Relaxed structures: Fm-3m PrH2(111) on R-3m KNdTe2(10-14)

10 cells of PrH2(111) on 3 of KNdTe2(10-14), with [2-31] along [3-2-1-1]; the film is strained by +3.6% and −3.0% in the plane and −0.1% along its normal. The learned potential PET-MAD placed the film on the substrate, for up to three pairs of terminations. DFT then relaxed up to 6 Å on each side of the interface, with the rest of the substrate held and the rest of the film rigid, and the same atoms of each slab alone.

The interface (80 H, 21 K, 21 Nd, 40 Pr and 42 Te atoms), relaxed in r2SCAN+rVV10:
204
Lattice="4.5956 9.6962 0 -9.1912 9.6962 0 0 0 48" pbc="T T F"
Te -6.888 8.787 6.842
Te -2.292 8.787 6.842
Te 2.303 8.787 6.842
K -4.59 6.153 7.011
K 0.006 6.153 7.011
K -4.59 15.849 7.011
Te -2.297 3.461 7.168
Te -6.892 13.158 7.168
Te -2.297 13.158 7.168
Nd 0.003 1.187 7.252
Nd -4.592 10.884 7.252
Nd 0.003 10.884 7.252
Te -0.001 1.319 10.383
Nd -2.298 3.588 10.404
K -6.893 8.402 10.394
K -2.298 8.402 10.394
K 2.298 8.402 10.394
Te -4.596 11.015 10.383
Te -0.001 11.015 10.383
Nd -6.893 13.284 10.404
Nd -2.298 13.284 10.404
Te -4.6 5.808 10.536
Te -0.004 5.808 10.536
Te -4.6 15.504 10.536
Te -2.298 3.623 13.66
Te -6.893 13.319 13.66
Te -2.298 13.319 13.66
K 0 0.984 13.801
Nd -4.596 5.832 13.801
Nd 0 5.832 13.801
K -4.596 10.68 13.801
K 0 10.68 13.801
Nd -4.596 15.528 13.801
Te -6.893 8.041 13.941
Te -2.298 8.041 13.941
Te 2.298 8.041 13.941
Te -4.596 5.801 16.991
Te 0 5.801 16.991
Te -4.596 15.497 16.991
K -2.298 3.162 17.132
Nd -6.893 8.01 17.132
Nd -2.298 8.01 17.132
Nd 2.298 8.01 17.132
K -6.893 12.858 17.132
K -2.298 12.858 17.132
Te 0 0.523 17.273
Te -4.596 10.219 17.273
Te 0 10.219 17.273
Te -6.893 7.979 20.322
Te -2.298 7.979 20.322
Te 2.298 7.979 20.322
Nd 0 0.492 20.463
K -4.596 5.34 20.463
K 0 5.34 20.463
Nd -4.596 10.188 20.463
Nd 0 10.188 20.463
K -4.596 15.036 20.463
Te -2.298 2.701 20.603
Te -6.893 12.397 20.603
Te -2.298 12.397 20.603
Te 0.011 0.509 23.665
Te -4.593 10.226 23.707
Te -0.028 10.214 23.669
Nd -6.892 12.401 23.726
Nd -2.308 2.721 23.82
K -6.89 7.565 23.771
K -2.288 7.571 23.826
K 2.269 7.571 23.82
Nd -2.301 12.458 23.816
Te -4.571 4.968 23.896
Te 0.019 4.909 24.031
Te -4.645 14.634 23.986
Nd -4.567 4.997 27.032
K 4.561 9.71 26.964
K -0.035 9.801 26.978
Te -2.402 2.593 27.101
K -4.551 9.804 27.078
Nd -4.542 14.772 27.127
Nd -0.185 4.787 27.184
Te -2.273 12.548 27.199
Te -2.266 16.923 27.262
Te -6.785 12.41 27.829
Te 2.129 6.926 27.908
Te -2.187 7.215 27.863
H -0.683 4.025 29.416
H 0.018 14.401 29.414
H -3.862 15.143 29.454
H 0.836 10.331 29.574
H -4.576 19.231 29.578
H -5.41 8.639 29.732
H -2.786 11.212 29.9
Pr 0.337 8.184 30.441
Pr 3.041 11.174 30.372
Pr -0.652 12.039 30.376
Pr -4.248 12.954 30.384
Pr -1.529 16.043 30.396
Pr 1.382 4.425 30.486
Pr -2.415 5.308 30.503
Pr -7.014 10.206 30.477
Pr -5.138 16.976 30.479
Pr -3.329 9.106 30.606
H 0.564 2.188 31.12
H -0.253 5.898 31.146
H 2.493 9.004 31.141
H 1.521 12.811 31.118
H -2.129 13.773 31.119
H -4.042 6.873 31.21
H -1.125 9.876 31.187
H -4.824 10.756 31.195
H -6.365 12.399 31.225
H -5.61 14.743 31.182
H -3.014 17.694 31.167
H 1.92 6.643 31.301
H -1.761 7.495 31.335
H 3.09 11.196 32.723
H -0.586 12.142 32.729
H 1.293 4.399 32.814
H -2.419 5.362 32.825
H 0.364 8.254 32.763
H -7.009 10.248 32.789
H -4.253 13.107 32.754
H -1.512 16.017 32.769
H -5.162 17.009 32.802
H -3.308 9.213 32.879
Pr 0.617 2.189 33.603
Pr -0.266 6.043 33.642
Pr -3.981 7.008 33.644
Pr 2.514 9.023 33.615
Pr -1.154 9.969 33.641
Pr -4.836 10.896 33.633
Pr 1.564 12.836 33.573
Pr -2.105 13.811 33.568
Pr -5.732 14.805 33.642
Pr -3.003 17.71 33.598
H -0.888 3.858 34.412
H 1.902 6.773 34.389
H -1.78 7.715 34.399
H -5.466 8.701 34.426
H -9.133 9.689 34.409
H 0.984 10.657 34.413
H -2.686 11.607 34.412
H -6.377 12.571 34.383
H 0.035 14.498 34.406
H -3.603 15.499 34.41
H 0.659 2.203 35.948
H -0.26 6.082 35.948
H -3.937 7.051 35.948
H 2.497 8.991 35.948
H -1.179 9.96 35.948
H -4.856 10.93 35.948
H 1.578 12.869 35.948
H -2.099 13.839 35.948
H -5.775 14.809 35.948
H -3.018 17.717 35.948
Pr -0.862 3.883 36.801
Pr -4.539 4.853 36.801
Pr 1.895 6.792 36.801
Pr -1.782 7.762 36.801
Pr -5.458 8.732 36.801
Pr -9.134 9.701 36.801
Pr 0.976 10.671 36.801
Pr -2.701 11.64 36.801
Pr -6.377 12.61 36.801
Pr -3.62 15.519 36.801
H -1.465 1.669 37.675
H 1.292 4.578 37.675
H -2.384 5.547 37.675
H -6.061 6.517 37.675
H 0.373 8.456 37.675
H -3.303 9.426 37.675
H -6.98 10.395 37.675
H -0.546 12.335 37.675
H -4.222 13.304 37.675
H -5.142 17.183 37.675
H -0.852 3.897 39.249
H -4.529 4.867 39.249
H 1.905 6.806 39.249
H -1.771 7.776 39.249
H -5.448 8.745 39.249
H -9.124 9.715 39.249
H 0.986 10.685 39.249
H -2.69 11.654 39.249
H -6.367 12.624 39.249
H -3.61 15.533 39.249
Pr -1.462 1.687 40.017
Pr 1.296 4.596 40.017
Pr -2.381 5.566 40.017
Pr -6.057 6.535 40.017
Pr 0.377 8.475 40.017
Pr -3.3 9.444 40.017
Pr -6.976 10.414 40.017
Pr -0.543 12.353 40.017
Pr -4.219 13.323 40.017
Pr -5.138 17.201 40.017
H 0.692 2.377 40.954
H -2.985 3.347 40.954
H -0.227 6.256 40.954
H -3.904 7.225 40.954
H -7.58 8.195 40.954
H 2.53 9.164 40.954
H -1.146 10.134 40.954
H -4.823 11.104 40.954
H -2.065 14.013 40.954
H -5.742 14.982 40.954

The strained slab of Fm-3m PrH2(111) alone (80 H and 40 Pr atoms), relaxed in r2SCAN+rVV10:
120
Lattice="4.5956 9.6962 0 -9.1912 9.6962 0 0 0 25.6" pbc="T T F"
H -0.899 3.693 7.17
H 1.859 6.602 7.17
H -1.818 7.571 7.17
H -5.494 8.541 7.17
H 0.94 10.48 7.17
H -2.737 11.45 7.17
H -6.413 12.419 7.17
H 0.02 14.359 7.17
H -3.656 15.328 7.17
H -4.575 19.207 7.17
Pr 1.253 4.378 8.116
Pr -2.424 5.347 8.116
Pr 0.333 8.256 8.116
Pr -3.343 9.226 8.116
Pr -7.019 10.195 8.116
Pr 3.091 11.165 8.116
Pr -0.586 12.135 8.116
Pr -4.262 13.104 8.116
Pr -1.505 16.013 8.116
Pr -5.181 16.983 8.116
H 0.649 2.169 8.799
H -0.27 6.047 8.799
H -3.947 7.017 8.799
H 2.487 8.956 8.799
H -1.189 9.926 8.799
H -4.866 10.896 8.799
H 1.568 12.835 8.799
H -2.109 13.804 8.799
H -5.785 14.774 8.799
H -3.028 17.683 8.799
H 1.264 4.418 10.411
H -2.412 5.387 10.412
H 0.345 8.296 10.411
H -3.331 9.266 10.412
H -7.008 10.235 10.412
H 3.102 11.205 10.411
H -0.574 12.175 10.411
H -4.25 13.144 10.411
H -1.493 16.053 10.412
H -5.17 17.023 10.411
Pr 0.66 2.207 11.22
Pr -0.259 6.086 11.22
Pr -3.935 7.055 11.22
Pr 2.499 8.995 11.22
Pr -1.178 9.964 11.22
Pr -4.854 10.934 11.22
Pr 1.58 12.873 11.22
Pr -2.097 13.843 11.22
Pr -5.773 14.812 11.22
Pr -3.016 17.721 11.22
H -0.862 3.874 12.049
H -4.538 4.843 12.049
H 1.896 6.783 12.049
H -1.781 7.752 12.049
H -5.457 8.722 12.049
H -9.134 9.691 12.049
H 0.977 10.661 12.049
H -2.7 11.631 12.049
H -6.376 12.6 12.049
H -3.619 15.509 12.049
H 0.668 2.217 13.59
H -3.009 3.186 13.59
H -0.251 6.095 13.59
H -3.928 7.065 13.59
H -7.604 8.034 13.59
H 2.506 9.004 13.59
H -1.17 9.974 13.59
H -4.847 10.943 13.59
H -2.089 13.852 13.59
H -5.766 14.822 13.59
Pr -0.853 3.897 14.443
Pr -4.53 4.866 14.443
Pr 1.904 6.805 14.443
Pr -1.772 7.775 14.443
Pr -5.449 8.745 14.443
Pr -9.125 9.714 14.443
Pr 0.985 10.684 14.443
Pr -2.691 11.654 14.443
Pr -6.368 12.623 14.443
Pr -3.611 15.532 14.443
H -1.456 1.682 15.316
H 1.301 4.591 15.316
H -2.375 5.56 15.316
H -6.052 6.53 15.316
H 0.382 8.469 15.316
H -3.294 9.439 15.316
H -6.971 10.408 15.316
H -0.537 12.348 15.316
H -4.213 13.317 15.316
H -5.132 17.196 15.316
H -0.843 3.91 16.89
H -4.519 4.88 16.89
H 1.914 6.819 16.89
H -1.762 7.789 16.89
H -5.439 8.758 16.89
H -9.115 9.728 16.89
H 0.995 10.698 16.89
H -2.681 11.667 16.89
H -6.358 12.637 16.89
H -3.6 15.546 16.89
Pr -1.453 1.7 17.658
Pr 1.305 4.609 17.658
Pr -2.372 5.579 17.658
Pr -6.048 6.549 17.658
Pr 0.386 8.488 17.658
Pr -3.291 9.457 17.658
Pr -6.967 10.427 17.658
Pr -0.534 12.366 17.658
Pr -4.21 13.336 17.658
Pr -5.129 17.214 17.658
H 0.701 2.39 18.596
H -2.975 3.36 18.596
H -0.218 6.269 18.596
H -3.895 7.238 18.596
H -7.571 8.208 18.596
H 2.539 9.178 18.596
H -1.137 10.147 18.596
H -4.814 11.117 18.596
H -2.056 14.026 18.596
H -5.733 14.995 18.596
